Relaxed structures from a DFT study of these cases:
- a 2-atom Pt cluster on Si(100)-(2×1), with one H on each dimer atom
- a single Pt adatom on Si(100)-(2×1), with one H on each dimer atom
- a 3-atom Pt cluster on Si(100)-(2×1), with one H on each dimer atom

They can include metastable forms and reference structures, such as a clean host or a free molecule. Learned potentials proposed many of the starting structures, and made any amorphous part.

A slab (H24PtSi56), relaxed in r2SCAN+rVV10 with the first 32 atoms held:
81
Lattice="10.8715 0 0 0 10.8715 0 0 0 28.8" pbc="T T F"
H 0.804 0.807 2.006
H 6.238 0.805 2
H 1.911 1.913 2.006
H 7.349 1.916 2
H 3.522 3.525 2.006
H 8.956 3.523 2
H 4.629 4.631 2.006
H 10.066 4.633 2
H 0.802 6.241 2
H 6.24 6.243 2.006
H 7.347 7.349 2.006
H 1.913 7.351 2
H 3.52 8.959 2
H 8.958 8.961 2.006
H 4.631 10.069 2
H 10.064 10.067 2.006
Si -0.001 0.001 2.928
Si 5.434 0.001 2.928
Si 2.716 2.719 2.928
Si 8.152 2.719 2.928
Si -0.001 5.437 2.928
Si 5.434 5.437 2.928
Si 2.716 8.155 2.928
Si 8.152 8.155 2.928
Si 4.076 1.36 4.287
Si 9.511 1.36 4.287
Si 1.358 4.078 4.287
Si 6.793 4.078 4.287
Si 4.076 6.796 4.287
Si 9.511 6.796 4.287
Si 1.358 9.514 4.287
Si 6.793 9.514 4.287
Si 8.127 0.024 5.648
Si 10.867 2.733 5.643
Si 8.167 5.415 5.643
Si 0.021 8.13 5.647
Si 5.412 8.17 5.643
Si 2.731 10.87 5.643
Si 5.459 2.693 5.652
Si 2.691 5.461 5.652
Si 4.074 4.077 6.924
Si 6.772 6.774 6.93
Si 9.507 9.509 6.918
Si 1.377 1.38 6.954
Si 9.523 4.075 7.049
Si 4.072 9.525 7.049
Si 6.795 1.358 7.096
Si 1.356 6.798 7.096
Si 10.868 -0.001 8.232
Si 8.139 8.142 8.227
Si 2.744 2.747 8.293
Si 5.41 5.413 8.271
Si 8.205 2.713 8.458
Si 10.848 5.424 8.478
Si 2.711 8.207 8.458
Si 5.421 10.85 8.478
Si 9.582 1.264 9.725
Si 3.99 1.387 9.747
Si 1.385 3.993 9.747
Si 6.748 4.095 9.711
Si 4.093 6.751 9.711
Si 9.413 6.858 9.719
Si 6.856 9.415 9.719
Si 1.261 9.584 9.725
Si 10.345 8.644 10.942
Si 8.641 10.348 10.942
Si 2.183 0.482 10.967
Si 0.48 2.186 10.967
Si 7.633 5.918 10.982
Si 5.915 7.636 10.982
Si 5.347 2.744 11.075
Si 2.743 5.349 11.076
Pt 4.942 4.943 11.444
H 6.036 1.933 12.126
H 1.932 6.039 12.127
H 10.729 8.267 12.334
H 8.264 10.732 12.334
H 2.569 0.092 12.355
H 0.089 2.571 12.355
H 8.087 5.579 12.362
H 5.575 8.09 12.362

A slab (H24PtSi56), relaxed in r2SCAN+rVV10 with the first 32 atoms held:
81
Lattice="10.8715 0 0 0 10.8715 0 0 0 28.8" pbc="T T F"
H 0.804 0.807 2.006
H 6.238 0.805 2
H 1.911 1.913 2.006
H 7.349 1.916 2
H 3.522 3.525 2.006
H 8.956 3.523 2
H 4.629 4.631 2.006
H 10.066 4.633 2
H 0.802 6.241 2
H 6.24 6.243 2.006
H 7.347 7.349 2.006
H 1.913 7.351 2
H 3.52 8.959 2
H 8.958 8.961 2.006
H 4.631 10.069 2
H 10.064 10.067 2.006
Si -0.001 0.001 2.928
Si 5.434 0.001 2.928
Si 2.716 2.719 2.928
Si 8.152 2.719 2.928
Si -0.001 5.437 2.928
Si 5.434 5.437 2.928
Si 2.716 8.155 2.928
Si 8.152 8.155 2.928
Si 4.076 1.36 4.287
Si 9.511 1.36 4.287
Si 1.358 4.078 4.287
Si 6.793 4.078 4.287
Si 4.076 6.796 4.287
Si 9.511 6.796 4.287
Si 1.358 9.514 4.287
Si 6.793 9.514 4.287
Si 8.125 0.034 5.64
Si 5.458 2.697 5.646
Si 10.848 2.731 5.64
Si 8.171 5.419 5.644
Si 2.709 5.455 5.64
Si 0.017 8.136 5.641
Si 5.41 8.175 5.648
Si 2.74 10.848 5.646
Si 1.358 1.354 6.926
Si 4.09 4.081 6.934
Si 6.795 6.802 6.932
Si 9.507 9.53 6.91
Si 6.789 1.364 7.091
Si 9.506 4.066 7.066
Si 1.368 6.793 7.059
Si 4.071 9.511 7.089
Si 2.715 2.721 8.236
Si 8.132 8.204 8.232
Si 10.864 10.866 8.248
Si 5.453 5.437 8.267
Si 0.028 5.408 8.428
Si 5.424 0.004 8.49
Si 8.147 2.73 8.49
Si 2.707 8.142 8.482
Si 9.431 6.825 9.585
Si 9.583 1.301 9.722
Si 3.978 1.428 9.73
Si 1.431 4 9.729
Si 4.136 6.718 9.73
Si 1.278 9.568 9.746
Si 6.713 4.127 9.785
Si 6.847 9.45 9.75
Si 7.63 5.973 10.912
Si 10.298 8.701 10.91
Si 2.19 0.505 10.956
Si 0.494 2.219 10.951
Si 4.896 3.209 10.967
Si 3.209 4.932 10.955
Si 5.909 7.65 10.95
Si 8.626 10.418 10.953
Pt 9.415 6.87 12.034
H 2.577 0.137 12.349
H 0.116 2.599 12.344
H 2.823 5.311 12.345
H 5.54 8.022 12.347
H 5.255 2.823 12.363
H 8.277 10.779 12.357
H 10.611 8.114 12.492
H 9.087 6.334 13.507

A slab (H24PtSi56), relaxed in r2SCAN+rVV10 with the first 32 atoms held:
81
Lattice="10.8715 0 0 0 10.8715 0 0 0 28.8" pbc="T T F"
H 0.804 0.807 2.006
H 6.238 0.805 2
H 1.911 1.913 2.006
H 7.349 1.916 2
H 3.522 3.525 2.006
H 8.956 3.523 2
H 4.629 4.631 2.006
H 10.066 4.633 2
H 0.802 6.241 2
H 6.24 6.243 2.006
H 7.347 7.349 2.006
H 1.913 7.351 2
H 3.52 8.959 2
H 8.958 8.961 2.006
H 4.631 10.069 2
H 10.064 10.067 2.006
Si -0.001 0.001 2.928
Si 5.434 0.001 2.928
Si 2.716 2.719 2.928
Si 8.152 2.719 2.928
Si -0.001 5.437 2.928
Si 5.434 5.437 2.928
Si 2.716 8.155 2.928
Si 8.152 8.155 2.928
Si 4.076 1.36 4.287
Si 9.511 1.36 4.287
Si 1.358 4.078 4.287
Si 6.793 4.078 4.287
Si 4.076 6.796 4.287
Si 9.511 6.796 4.287
Si 1.358 9.514 4.287
Si 6.793 9.514 4.287
Si 8.134 0.012 5.644
Si 5.453 2.708 5.644
Si 10.848 2.741 5.642
Si 8.177 5.412 5.644
Si 2.706 5.455 5.644
Si 0.01 8.137 5.644
Si 5.41 8.18 5.644
Si 2.739 10.851 5.643
Si 1.358 1.36 6.918
Si 4.091 4.094 6.947
Si 6.793 6.796 6.914
Si 9.495 9.498 6.947
Si 6.793 1.36 7.056
Si 9.514 4.075 7.084
Si 1.358 6.796 7.056
Si 4.073 9.516 7.084
Si 10.868 -0.001 8.235
Si 2.719 2.721 8.236
Si 5.461 5.464 8.272
Si 8.126 8.128 8.272
Si 5.435 0.024 8.463
Si 8.152 2.696 8.463
Si 0.021 5.437 8.463
Si 2.694 8.155 8.463
Si 9.586 1.279 9.727
Si 4 1.441 9.727
Si 1.439 4.003 9.727
Si 6.73 4.121 9.721
Si 4.119 6.733 9.721
Si 9.468 6.859 9.721
Si 6.857 9.47 9.721
Si 1.276 9.589 9.727
Si 2.21 0.508 10.939
Si 0.505 2.212 10.939
Si 4.93 3.228 10.952
Si 3.225 4.932 10.952
Si 8.021 5.568 11.041
Si 5.565 8.024 11.041
Si 10.362 8.66 10.952
Si 8.657 10.364 10.952
H 8.836 4.753 12.016
H 4.75 8.839 12.015
H 2.583 0.134 12.336
H 0.132 2.586 12.336
H 5.309 2.843 12.343
H 2.84 5.311 12.343
H 10.747 8.281 12.343
H 8.278 10.749 12.344
Pt 6.792 6.795 12.456

A slab (H24PtSi56), relaxed in PBEsol with the first 32 atoms held:
81
Lattice="10.8715 0 0 0 10.8715 0 0 0 28.8" pbc="T T F"
H 0.804 0.807 2.006
H 6.238 0.805 2
H 1.911 1.913 2.006
H 7.349 1.916 2
H 3.522 3.525 2.006
H 8.956 3.523 2
H 4.629 4.631 2.006
H 10.066 4.633 2
H 0.802 6.241 2
H 6.24 6.243 2.006
H 7.347 7.349 2.006
H 1.913 7.351 2
H 3.52 8.959 2
H 8.958 8.961 2.006
H 4.631 10.069 2
H 10.064 10.067 2.006
Si -0.001 0.001 2.928
Si 5.434 0.001 2.928
Si 2.716 2.719 2.928
Si 8.152 2.719 2.928
Si -0.001 5.437 2.928
Si 5.434 5.437 2.928
Si 2.716 8.155 2.928
Si 8.152 8.155 2.928
Si 4.076 1.36 4.287
Si 9.511 1.36 4.287
Si 1.358 4.078 4.287
Si 6.793 4.078 4.287
Si 4.076 6.796 4.287
Si 9.511 6.796 4.287
Si 1.358 9.514 4.287
Si 6.793 9.514 4.287
Si 8.133 0.013 5.641
Si 5.453 2.707 5.641
Si 10.846 2.743 5.639
Si 8.179 5.41 5.64
Si 2.705 5.456 5.641
Si 0.011 8.136 5.64
Si 5.408 8.182 5.64
Si 2.741 10.849 5.639
Si 1.358 1.36 6.91
Si 4.092 4.094 6.94
Si 6.793 6.796 6.904
Si 9.495 9.497 6.94
Si 6.793 1.36 7.051
Si 9.514 4.076 7.079
Si 1.358 6.796 7.05
Si 4.073 9.516 7.079
Si 10.868 -0.001 8.225
Si 2.719 2.721 8.225
Si 5.462 5.464 8.261
Si 8.126 8.128 8.261
Si 5.434 0.023 8.454
Si 8.152 2.697 8.454
Si 0.021 5.437 8.454
Si 2.694 8.155 8.454
Si 9.586 1.279 9.712
Si 4.001 1.442 9.712
Si 1.439 4.003 9.712
Si 6.729 4.121 9.708
Si 4.119 6.731 9.707
Si 9.468 6.861 9.708
Si 6.859 9.47 9.708
Si 1.276 9.589 9.712
Si 2.207 0.511 10.917
Si 0.508 2.209 10.917
Si 4.925 3.231 10.932
Si 3.228 4.927 10.931
Si 10.359 8.665 10.931
Si 8.662 10.361 10.931
Si 8.018 5.572 11.022
Si 5.569 8.02 11.022
H 8.833 4.757 12.016
H 4.754 8.835 12.016
H 2.581 0.136 12.326
H 0.134 2.584 12.326
H 5.301 2.846 12.336
H 2.844 5.304 12.336
H 10.743 8.288 12.336
H 8.286 10.746 12.336
Pt 6.792 6.795 12.438

A slab (H24PtSi56), relaxed in rev-vdW-DF2 with the first 32 atoms held:
81
Lattice="10.8715 0 0 0 10.8715 0 0 0 28.8" pbc="T T F"
H 0.804 0.807 2.006
H 6.238 0.805 2
H 1.911 1.913 2.006
H 7.349 1.916 2
H 3.522 3.525 2.006
H 8.956 3.523 2
H 4.629 4.631 2.006
H 10.066 4.633 2
H 0.802 6.241 2
H 6.24 6.243 2.006
H 7.347 7.349 2.006
H 1.913 7.351 2
H 3.52 8.959 2
H 8.958 8.961 2.006
H 4.631 10.069 2
H 10.064 10.067 2.006
Si -0.001 0.001 2.928
Si 5.434 0.001 2.928
Si 2.716 2.719 2.928
Si 8.152 2.719 2.928
Si -0.001 5.437 2.928
Si 5.434 5.437 2.928
Si 2.716 8.155 2.928
Si 8.152 8.155 2.928
Si 4.076 1.36 4.287
Si 9.511 1.36 4.287
Si 1.358 4.078 4.287
Si 6.793 4.078 4.287
Si 4.076 6.796 4.287
Si 9.511 6.796 4.287
Si 1.358 9.514 4.287
Si 6.793 9.514 4.287
Si 8.135 0.011 5.654
Si 5.452 2.709 5.654
Si 10.848 2.741 5.652
Si 8.177 5.412 5.654
Si 2.707 5.455 5.654
Si 0.009 8.137 5.654
Si 5.41 8.18 5.654
Si 2.739 10.851 5.653
Si 1.358 1.36 6.938
Si 6.793 6.796 6.934
Si 4.092 4.094 6.968
Si 9.495 9.497 6.968
Si 6.793 1.36 7.072
Si 9.514 4.076 7.101
Si 1.358 6.796 7.072
Si 4.073 9.516 7.101
Si 10.868 -0.001 8.264
Si 2.719 2.721 8.264
Si 5.462 5.464 8.302
Si 8.125 8.128 8.302
Si 5.435 0.024 8.488
Si 8.152 2.696 8.488
Si 0.021 5.438 8.488
Si 2.694 8.154 8.488
Si 9.585 1.28 9.762
Si 4.002 1.44 9.762
Si 1.438 4.004 9.762
Si 6.73 4.119 9.758
Si 4.117 6.732 9.758
Si 9.47 6.86 9.758
Si 6.857 9.473 9.758
Si 1.278 9.588 9.762
Si 2.213 0.505 10.984
Si 0.503 2.215 10.984
Si 4.931 3.224 10.999
Si 3.221 4.933 10.999
Si 10.366 8.659 10.999
Si 8.656 10.368 10.999
Si 8.03 5.56 11.086
Si 5.557 8.032 11.086
H 8.855 4.735 12.06
H 4.732 8.857 12.059
H 2.595 0.123 12.386
H 0.12 2.598 12.387
H 5.317 2.828 12.397
H 2.826 5.319 12.397
H 10.761 8.273 12.397
H 8.27 10.764 12.397
Pt 6.793 6.795 12.512

A slab (H24Pt2Si56), relaxed in r2SCAN+rVV10 with the first 32 atoms held:
82
Lattice="10.8715 0 0 0 10.8715 0 0 0 28.8" pbc="T T F"
H 0.804 0.807 2.006
H 6.238 0.805 2
H 1.911 1.913 2.006
H 7.349 1.916 2
H 3.522 3.525 2.006
H 8.956 3.523 2
H 4.629 4.631 2.006
H 10.066 4.633 2
H 0.802 6.241 2
H 6.24 6.243 2.006
H 7.347 7.349 2.006
H 1.913 7.351 2
H 3.52 8.959 2
H 8.958 8.961 2.006
H 4.631 10.069 2
H 10.064 10.067 2.006
Si -0.001 0.001 2.928
Si 5.434 0.001 2.928
Si 2.716 2.719 2.928
Si 8.152 2.719 2.928
Si -0.001 5.437 2.928
Si 5.434 5.437 2.928
Si 2.716 8.155 2.928
Si 8.152 8.155 2.928
Si 4.076 1.36 4.287
Si 9.511 1.36 4.287
Si 1.358 4.078 4.287
Si 6.793 4.078 4.287
Si 4.076 6.796 4.287
Si 9.511 6.796 4.287
Si 1.358 9.514 4.287
Si 6.793 9.514 4.287
Si 8.131 0.013 5.644
Si 5.453 2.708 5.647
Si 10.862 2.736 5.638
Si 8.168 5.415 5.644
Si 2.706 5.455 5.647
Si 0.011 8.133 5.644
Si 5.412 8.171 5.644
Si 2.734 10.865 5.639
Si 1.372 1.375 6.942
Si 6.768 6.77 6.937
Si 9.492 9.495 6.942
Si 4.092 4.095 6.954
Si 6.795 1.364 7.062
Si 9.525 4.077 7.054
Si 1.361 6.797 7.061
Si 4.075 9.527 7.054
Si 10.866 10.869 8.229
Si 2.739 2.742 8.274
Si 5.434 5.436 8.324
Si 8.116 8.118 8.261
Si 8.193 2.696 8.435
Si 2.694 8.195 8.434
Si 5.424 0.015 8.451
Si 0.013 5.426 8.451
Si 9.582 1.265 9.718
Si 3.981 1.402 9.74
Si 1.401 3.984 9.741
Si 6.746 4.059 9.734
Si 4.057 6.749 9.733
Si 9.464 6.859 9.707
Si 6.856 9.467 9.707
Si 1.262 9.585 9.718
Si 2.183 0.485 10.95
Si 10.355 8.652 10.942
Si 8.65 10.357 10.942
Si 0.483 2.186 10.95
Si 8.059 5.526 11.021
Si 5.524 8.061 11.021
Si 5.269 2.802 11.092
Si 2.803 5.271 11.092
Pt 4.995 4.994 11.607
H 8.876 4.765 12.033
H 4.762 8.878 12.033
H 5.918 1.978 12.161
H 1.981 5.919 12.162
H 2.567 0.1 12.34
H 0.098 2.569 12.341
H 10.739 8.271 12.334
H 8.269 10.741 12.334
Pt 6.772 6.775 12.424

A slab (H24Pt2Si56), relaxed in r2SCAN+rVV10 with the first 32 atoms held:
82
Lattice="10.8715 0 0 0 10.8715 0 0 0 28.8" pbc="T T F"
H 0.804 0.807 2.006
H 6.238 0.805 2
H 1.911 1.913 2.006
H 7.349 1.916 2
H 3.522 3.525 2.006
H 8.956 3.523 2
H 4.629 4.631 2.006
H 10.066 4.633 2
H 0.802 6.241 2
H 6.24 6.243 2.006
H 7.347 7.349 2.006
H 1.913 7.351 2
H 3.52 8.959 2
H 8.958 8.961 2.006
H 4.631 10.069 2
H 10.064 10.067 2.006
Si -0.001 0.001 2.928
Si 5.434 0.001 2.928
Si 2.716 2.719 2.928
Si 8.152 2.719 2.928
Si -0.001 5.437 2.928
Si 5.434 5.437 2.928
Si 2.716 8.155 2.928
Si 8.152 8.155 2.928
Si 4.076 1.36 4.287
Si 9.511 1.36 4.287
Si 1.358 4.078 4.287
Si 6.793 4.078 4.287
Si 4.076 6.796 4.287
Si 9.511 6.796 4.287
Si 1.358 9.514 4.287
Si 6.793 9.514 4.287
Si 8.149 0.006 5.634
Si 5.457 2.699 5.643
Si 10.837 2.75 5.635
Si 8.153 5.429 5.644
Si 2.697 5.457 5.646
Si 0.029 8.125 5.65
Si 5.41 8.183 5.647
Si 2.737 10.853 5.649
Si 1.34 1.367 6.907
Si 4.069 4.071 6.925
Si 6.78 6.805 6.94
Si 9.52 9.503 6.929
Si 6.798 1.343 7.051
Si 9.502 4.103 7.065
Si 1.367 6.792 7.097
Si 4.067 9.505 7.092
Si 2.667 2.748 8.222
Si 5.402 5.44 8.248
Si 0.025 10.858 8.235
Si 8.158 8.154 8.258
Si 5.442 0.009 8.472
Si 8.215 2.659 8.461
Si 10.857 5.442 8.491
Si 2.735 8.137 8.519
Si 6.931 4.355 9.624
Si 9.63 1.266 9.731
Si 3.875 1.417 9.691
Si 1.403 4.012 9.735
Si 6.87 9.465 9.72
Si 1.321 9.614 9.738
Pt 6.055 2.165 9.819
Si 4.153 6.688 9.788
Si 9.522 6.947 9.752
Si 7.71 6.138 10.94
Si 2.194 0.51 11.006
Si 0.501 2.219 10.972
Si 3.13 4.947 11.02
Si 5.931 7.716 10.965
Si 10.412 8.73 10.964
Si 8.658 10.385 10.953
Si 4.669 3.184 11.535
Pt 6.675 4.261 11.948
H 2.602 5.458 12.321
H 8.281 10.777 12.342
H 2.598 0.116 12.385
H 0.094 2.609 12.355
H 8.019 5.433 12.385
H 5.566 8.095 12.361
H 10.778 8.331 12.355
H 4.14 2.351 12.656

A slab (H24Pt2Si56), relaxed in PBEsol with the first 32 atoms held:
82
Lattice="10.8715 0 0 0 10.8715 0 0 0 28.8" pbc="T T F"
H 0.804 0.807 2.006
H 6.238 0.805 2
H 1.911 1.913 2.006
H 7.349 1.916 2
H 3.522 3.525 2.006
H 8.956 3.523 2
H 4.629 4.631 2.006
H 10.066 4.633 2
H 0.802 6.241 2
H 6.24 6.243 2.006
H 7.347 7.349 2.006
H 1.913 7.351 2
H 3.52 8.959 2
H 8.958 8.961 2.006
H 4.631 10.069 2
H 10.064 10.067 2.006
Si -0.001 0.001 2.928
Si 5.434 0.001 2.928
Si 2.716 2.719 2.928
Si 8.152 2.719 2.928
Si -0.001 5.437 2.928
Si 5.434 5.437 2.928
Si 2.716 8.155 2.928
Si 8.152 8.155 2.928
Si 4.076 1.36 4.287
Si 9.511 1.36 4.287
Si 1.358 4.078 4.287
Si 6.793 4.078 4.287
Si 4.076 6.796 4.287
Si 9.511 6.796 4.287
Si 1.358 9.514 4.287
Si 6.793 9.514 4.287
Si 8.13 0.014 5.641
Si 5.454 2.706 5.643
Si 10.861 2.737 5.635
Si 8.171 5.413 5.64
Si 2.704 5.456 5.643
Si 0.012 8.132 5.641
Si 5.411 8.173 5.64
Si 2.734 10.864 5.636
Si 1.372 1.375 6.934
Si 4.093 4.095 6.943
Si 6.768 6.771 6.925
Si 9.492 9.494 6.934
Si 6.794 1.364 7.058
Si 9.526 4.078 7.051
Si 1.362 6.796 7.058
Si 4.075 9.528 7.051
Si 8.116 8.118 8.249
Si 10.866 10.868 8.217
Si 2.739 2.741 8.262
Si 5.434 5.437 8.31
Si 5.423 0.016 8.446
Si 8.193 2.696 8.428
Si 0.014 5.426 8.446
Si 2.693 8.195 8.428
Si 9.581 1.262 9.703
Si 3.976 1.402 9.728
Si 1.4 3.978 9.728
Si 6.738 4.06 9.721
Si 4.057 6.741 9.722
Si 9.464 6.86 9.694
Si 6.858 9.466 9.694
Si 1.26 9.583 9.703
Si 2.176 0.484 10.93
Si 0.482 2.179 10.93
Si 10.351 8.655 10.923
Si 8.653 10.354 10.923
Si 8.055 5.527 11.005
Si 5.525 8.057 11.005
Si 5.253 2.809 11.078
Si 2.809 5.253 11.078
Pt 5.034 5.034 11.516
H 8.873 4.763 12.032
H 4.761 8.875 12.033
H 5.877 2.008 12.193
H 2.008 5.877 12.194
H 2.563 0.098 12.332
H 0.096 2.565 12.332
H 10.741 8.274 12.326
H 8.271 10.743 12.326
Pt 6.782 6.784 12.405

A slab (H24Pt2Si56), relaxed in rev-vdW-DF2 with the first 32 atoms held:
82
Lattice="10.8715 0 0 0 10.8715 0 0 0 28.8" pbc="T T F"
H 0.804 0.807 2.006
H 6.238 0.805 2
H 1.911 1.913 2.006
H 7.349 1.916 2
H 3.522 3.525 2.006
H 8.956 3.523 2
H 4.629 4.631 2.006
H 10.066 4.633 2
H 0.802 6.241 2
H 6.24 6.243 2.006
H 7.347 7.349 2.006
H 1.913 7.351 2
H 3.52 8.959 2
H 8.958 8.961 2.006
H 4.631 10.069 2
H 10.064 10.067 2.006
Si -0.001 0.001 2.928
Si 5.434 0.001 2.928
Si 2.716 2.719 2.928
Si 8.152 2.719 2.928
Si -0.001 5.437 2.928
Si 5.434 5.437 2.928
Si 2.716 8.155 2.928
Si 8.152 8.155 2.928
Si 4.076 1.36 4.287
Si 9.511 1.36 4.287
Si 1.358 4.078 4.287
Si 6.793 4.078 4.287
Si 4.076 6.796 4.287
Si 9.511 6.796 4.287
Si 1.358 9.514 4.287
Si 6.793 9.514 4.287
Si 10.863 2.735 5.648
Si 2.733 10.866 5.648
Si 8.131 0.012 5.654
Si 5.452 2.708 5.658
Si 8.167 5.415 5.655
Si 2.706 5.455 5.657
Si 0.01 8.134 5.654
Si 5.413 8.17 5.655
Si 1.372 1.375 6.962
Si 4.093 4.096 6.974
Si 6.764 6.767 6.96
Si 9.491 9.493 6.962
Si 6.796 1.364 7.079
Si 9.527 4.078 7.07
Si 1.361 6.798 7.079
Si 4.075 9.529 7.07
Si 2.739 2.742 8.303
Si 8.114 8.117 8.289
Si 10.866 10.868 8.256
Si 5.432 5.434 8.361
Si 5.424 0.015 8.477
Si 8.192 2.7 8.459
Si 0.013 5.426 8.477
Si 2.697 8.194 8.458
Si 9.464 6.858 9.743
Si 6.856 9.467 9.743
Si 1.265 9.583 9.75
Si 9.58 1.267 9.75
Si 3.982 1.402 9.776
Si 1.4 3.985 9.776
Si 6.744 4.057 9.775
Si 4.054 6.747 9.774
Si 2.185 0.481 10.994
Si 0.478 2.188 10.995
Si 10.359 8.651 10.987
Si 8.648 10.362 10.987
Si 5.275 2.795 11.14
Si 2.793 5.278 11.141
Si 8.065 5.517 11.068
Si 5.514 8.068 11.068
Pt 4.976 4.977 11.741
H 8.902 4.744 12.069
H 4.74 8.905 12.068
H 5.949 1.948 12.191
H 1.947 5.953 12.191
H 2.578 0.086 12.391
H 0.084 2.58 12.391
H 10.755 8.262 12.383
H 8.259 10.758 12.383
Pt 6.774 6.778 12.487

A slab (H24Pt3Si56), relaxed in r2SCAN+rVV10 with the first 32 atoms held:
83
Lattice="10.8715 0 0 0 10.8715 0 0 0 28.8" pbc="T T F"
H 0.804 0.807 2.006
H 6.238 0.805 2
H 1.911 1.913 2.006
H 7.349 1.916 2
H 3.522 3.525 2.006
H 8.956 3.523 2
H 4.629 4.631 2.006
H 10.066 4.633 2
H 0.802 6.241 2
H 6.24 6.243 2.006
H 7.347 7.349 2.006
H 1.913 7.351 2
H 3.52 8.959 2
H 8.958 8.961 2.006
H 4.631 10.069 2
H 10.064 10.067 2.006
Si -0.001 0.001 2.928
Si 5.434 0.001 2.928
Si 2.716 2.719 2.928
Si 8.152 2.719 2.928
Si -0.001 5.437 2.928
Si 5.434 5.437 2.928
Si 2.716 8.155 2.928
Si 8.152 8.155 2.928
Si 4.076 1.36 4.287
Si 9.511 1.36 4.287
Si 1.358 4.078 4.287
Si 6.793 4.078 4.287
Si 4.076 6.796 4.287
Si 9.511 6.796 4.287
Si 1.358 9.514 4.287
Si 6.793 9.514 4.287
Si 8.139 0.012 5.642
Si 10.847 2.741 5.644
Si 2.72 5.454 5.647
Si 0.008 8.138 5.637
Si 5.416 8.158 5.64
Si 2.732 10.869 5.638
Si 5.458 2.709 5.651
Si 8.157 5.415 5.65
Si 1.371 1.388 6.938
Si 9.497 9.498 6.946
Si 4.113 4.102 6.968
Si 1.359 6.796 7.036
Si 6.776 6.778 6.962
Si 4.069 9.507 7.03
Si 6.795 1.35 7.056
Si 9.501 4.08 7.067
Si 0.002 0.009 8.227
Si 2.748 2.754 8.27
Si 8.142 8.115 8.276
Si 0.006 5.444 8.422
Si 5.423 5.465 8.374
Si 2.678 8.195 8.416
Si 5.441 10.839 8.415
Si 8.165 2.678 8.473
Si 9.602 1.275 9.731
Si 4.047 1.397 9.667
Si 1.407 4.033 9.71
Si 4.047 6.804 9.728
Si 9.456 6.82 9.718
Si 6.864 9.456 9.713
Si 1.284 9.612 9.714
Si 6.822 4.171 9.78
Si 2.235 0.529 10.936
Si 0.515 2.228 10.942
Pt 5.43 2.727 10.944
Si 10.371 8.648 10.924
Si 8.663 10.359 10.944
Si 5.532 8.051 11.049
Pt 8.38 5.306 11.116
Si 2.756 5.388 11.08
H 1.858 6.224 11.938
H 4.774 8.876 12.041
H 2.59 0.14 12.332
H 0.136 2.601 12.338
Si 6.892 6.564 12.318
H 10.758 8.312 12.326
H 8.283 10.743 12.336
Si 4.157 4.073 12.425
H 8.107 4.101 12.448
Pt 6.394 4.415 12.778
H 3.266 3.135 13.189

A slab (H24Pt3Si56), relaxed in PBEsol with the first 32 atoms held:
83
Lattice="10.8715 0 0 0 10.8715 0 0 0 28.8" pbc="T T F"
H 0.804 0.807 2.006
H 6.238 0.805 2
H 1.911 1.913 2.006
H 7.349 1.916 2
H 3.522 3.525 2.006
H 8.956 3.523 2
H 4.629 4.631 2.006
H 10.066 4.633 2
H 0.802 6.241 2
H 6.24 6.243 2.006
H 7.347 7.349 2.006
H 1.913 7.351 2
H 3.52 8.959 2
H 8.958 8.961 2.006
H 4.631 10.069 2
H 10.064 10.067 2.006
Si -0.001 0.001 2.928
Si 5.434 0.001 2.928
Si 2.716 2.719 2.928
Si 8.152 2.719 2.928
Si -0.001 5.437 2.928
Si 5.434 5.437 2.928
Si 2.716 8.155 2.928
Si 8.152 8.155 2.928
Si 4.076 1.36 4.287
Si 9.511 1.36 4.287
Si 1.358 4.078 4.287
Si 6.793 4.078 4.287
Si 4.076 6.796 4.287
Si 9.511 6.796 4.287
Si 1.358 9.514 4.287
Si 6.793 9.514 4.287
Si 8.137 0.016 5.638
Si 5.46 2.707 5.648
Si 10.839 2.746 5.64
Si 8.158 5.415 5.648
Si 2.723 5.453 5.643
Si 0.01 8.136 5.633
Si 5.417 8.155 5.636
Si 2.732 10.868 5.634
Si 1.366 1.391 6.924
Si 9.498 9.5 6.934
Si 4.119 4.103 6.963
Si 1.362 6.794 7.026
Si 6.774 6.773 6.958
Si 4.07 9.503 7.02
Si 6.798 1.355 7.054
Si 9.494 4.079 7.071
Si 0 0.013 8.213
Si 2.742 2.756 8.252
Si 8.145 8.117 8.26
Si 0.01 5.443 8.412
Si 5.428 5.46 8.377
Si 2.677 8.194 8.405
Si 5.445 10.833 8.398
Si 8.152 2.689 8.483
Si 4.029 1.379 9.63
Si 9.601 1.278 9.715
Si 1.41 4.033 9.699
Si 4.044 6.801 9.716
Si 9.473 6.834 9.695
Si 6.872 9.458 9.696
Si 1.285 9.615 9.692
Si 6.819 4.183 9.815
Si 2.227 0.53 10.911
Si 0.518 2.225 10.919
Pt 5.388 2.719 10.901
Si 10.376 8.659 10.899
Si 8.672 10.359 10.922
Si 5.54 8.048 11.022
Pt 8.418 5.322 11.095
Si 2.76 5.383 11.07
H 1.849 6.226 11.931
H 4.792 8.87 12.042
H 2.589 0.139 12.318
H 0.142 2.592 12.33
Si 6.903 6.564 12.283
H 10.765 8.318 12.312
H 8.293 10.739 12.328
Si 4.162 4.066 12.409
H 8.143 4.106 12.408
Pt 6.414 4.4 12.692
H 3.27 3.146 13.217
